Relaxed surfaces of AlO2Pt2 (P-3m1)

Miller indices refer to the conventional cell with roughly a = 2.8 Å, c = 8.3 Å. A slab's termination, or an adsorbate's site, needn't be the most stable one. Unless it was free, the lattice is the bulk crystal's, which may come from another functional.

A (0001) slab (2 Al, 4 O and 4 Pt atoms, net moment 0.3 μB), relaxed in r2SCAN with the first 5 atoms held:
10
Lattice="2.797 0 0 -1.3985 2.4223 0 0 0 29.0438" pbc="T T F"
Pt 0 1.615 11.181
Pt 1.399 0.807 13.452
O 1.399 0.807 15.591
Al 0 0 16.557
O 0 1.615 17.523
O 1.399 0.807 7.288
Al 0 0 8.033
O 0 1.615 9.222
Pt 0 1.615 19.635
Pt 1.399 0.807 21.949

A (01-11) slab (5 Al, 10 O and 10 Pt atoms, net moment 0.5 μB), relaxed in r2SCAN with the first 7 atoms held:
25
Lattice="2.797 0 0 -1.3985 8.8206 0 0 0 24.5589" pbc="T T F"
O 0 1.816 10.461
O 1.399 0.18 11.768
Pt 1.399 4.538 12.203
Al 0 1.33 12.279
Pt 0 6.944 12.356
O 1.399 2.481 12.791
O 0 0.845 14.098
O 0 7.62 7.082
Al 1.399 8.635 7.636
Pt 0 5.6 7.656
Pt 1.399 3.32 7.771
O 1.399 1.123 7.937
O 1.399 8.374 9.436
Al 1.399 0.68 9.913
Pt 0 3.893 10.061
Pt 1.399 6.267 10.09
Pt 0 5.214 14.469
Pt 1.399 7.589 14.498
Al 1.399 1.981 14.646
O 0 3.107 15.123
O 1.399 1.538 16.622
Pt 0 8.162 16.788
Al 0 2.846 16.923
Pt 1.399 5.881 16.903
O 1.399 3.861 17.476
